Relaxed structures: CuZn(110) on Sr-ended SrHfO3(101) (orthorhombic perovskite structure)

The metal film is strained to fit the substrate, and the learned potential PET-MAD placed it. DFT then relaxed the substrate's upper half and the film's two nearest planes, with the rest of the film rigid.

The substrate's slab alone (12 Hf, 36 O and 12 Sr atoms), relaxed in r2SCAN+rVV10:
60
Lattice="0 8.1393 0 -8.1563 0 0 0 0 30.7879" pbc="T T F"
O -6.122 2.038 5.5
O -1.865 6.107 5.634
O -4.033 4.129 5.71
O -4.033 8.087 5.711
Hf -6.05 0.064 5.914
Hf -6.05 4.012 5.914
Hf -2.015 4.103 5.939
Hf -2.015 8.111 5.94
O -8.111 0.047 6.132
O -2.011 2.037 6.118
O -8.111 4.029 6.132
O -6.13 6.108 6.062
Sr -4.105 6.106 7.646
Sr -8.143 6.106 7.68
O -5.844 0.319 7.849
Sr -8.049 2.038 7.774
O -5.843 3.756 7.849
Sr -3.907 2.037 7.861
O -2.255 4.36 7.866
O -2.254 7.851 7.866
O -1.764 2.035 9.518
O -5.722 6.105 9.631
O -8.105 4.385 9.659
O -8.106 7.824 9.66
Hf -6.075 0.005 9.916
Hf -1.977 0.008 9.923
Hf -6.074 4.066 9.916
Hf -1.978 4.063 9.923
O -6.416 2.035 10.115
O -4.029 0.301 10.154
O -4.029 3.768 10.154
O -2.215 6.104 10.237
Sr -4.144 6.105 11.825
Sr -0.018 6.105 11.783
O -1.747 0.316 11.933
O -1.747 3.755 11.933
O -6.29 4.372 11.94
O -6.291 7.838 11.941
Sr -3.909 2.035 11.977
Sr -8.016 2.035 12.051
O -5.757 2.035 13.694
O -1.584 6.105 13.735
O -4.02 4.447 13.787
O -4.02 7.763 13.787
Hf -1.986 0.013 14.013
Hf -6.056 4.091 14.027
Hf -1.986 4.058 14.013
Hf -6.056 8.119 14.027
O -8.094 0.373 14.178
O -2.408 2.035 14.175
O -8.094 3.698 14.178
O -6.368 6.105 14.372
Sr -4.003 6.105 15.809
Sr -0.236 6.105 15.838
Sr -4.096 2.036 15.936
O -5.875 0.348 16.026
Sr -7.787 2.035 15.951
O -5.875 3.724 16.026
O -2.112 4.402 16.007
O -2.112 7.808 16.007

The strained film alone (24 Cu and 24 Zn atoms), relaxed in r2SCAN+rVV10:
48
Lattice="0 8.1393 0 -8.1563 0 0 0 0 30.7879" pbc="T T F"
Zn -5.777 0.919 17.865
Zn -3.058 0.919 17.865
Zn -0.339 0.919 17.865
Zn -5.777 4.989 17.865
Zn -3.058 4.989 17.865
Zn -0.339 4.989 17.865
Cu -7.136 2.953 18.151
Cu -4.417 2.953 18.151
Cu -1.698 2.953 18.151
Cu -7.136 7.023 18.151
Cu -4.417 7.023 18.151
Cu -1.698 7.023 18.151
Cu -7.136 0.917 20.159
Cu -4.417 0.917 20.159
Cu -1.698 0.917 20.159
Cu -7.136 4.986 20.159
Cu -4.417 4.986 20.159
Cu -1.698 4.986 20.159
Zn -5.777 2.952 20.253
Zn -3.058 2.952 20.253
Zn -0.339 2.952 20.253
Zn -5.777 7.022 20.253
Zn -3.058 7.022 20.253
Zn -0.339 7.022 20.253
Zn -5.776 0.921 22.361
Zn -3.057 0.921 22.361
Zn -0.338 0.921 22.361
Cu -7.135 2.956 22.361
Cu -4.416 2.956 22.361
Cu -1.698 2.956 22.361
Zn -5.776 4.991 22.361
Zn -3.057 4.991 22.361
Zn -0.338 4.991 22.361
Cu -7.135 7.026 22.361
Cu -4.416 7.026 22.361
Cu -1.698 7.026 22.361
Cu -7.135 0.921 24.416
Cu -4.416 0.921 24.416
Cu -1.698 0.921 24.416
Zn -5.776 2.956 24.416
Zn -3.057 2.956 24.416
Zn -0.338 2.956 24.416
Cu -7.135 4.991 24.416
Cu -4.416 4.991 24.416
Cu -1.698 4.991 24.416
Zn -5.776 7.026 24.416
Zn -3.057 7.026 24.416
Zn -0.338 7.026 24.416
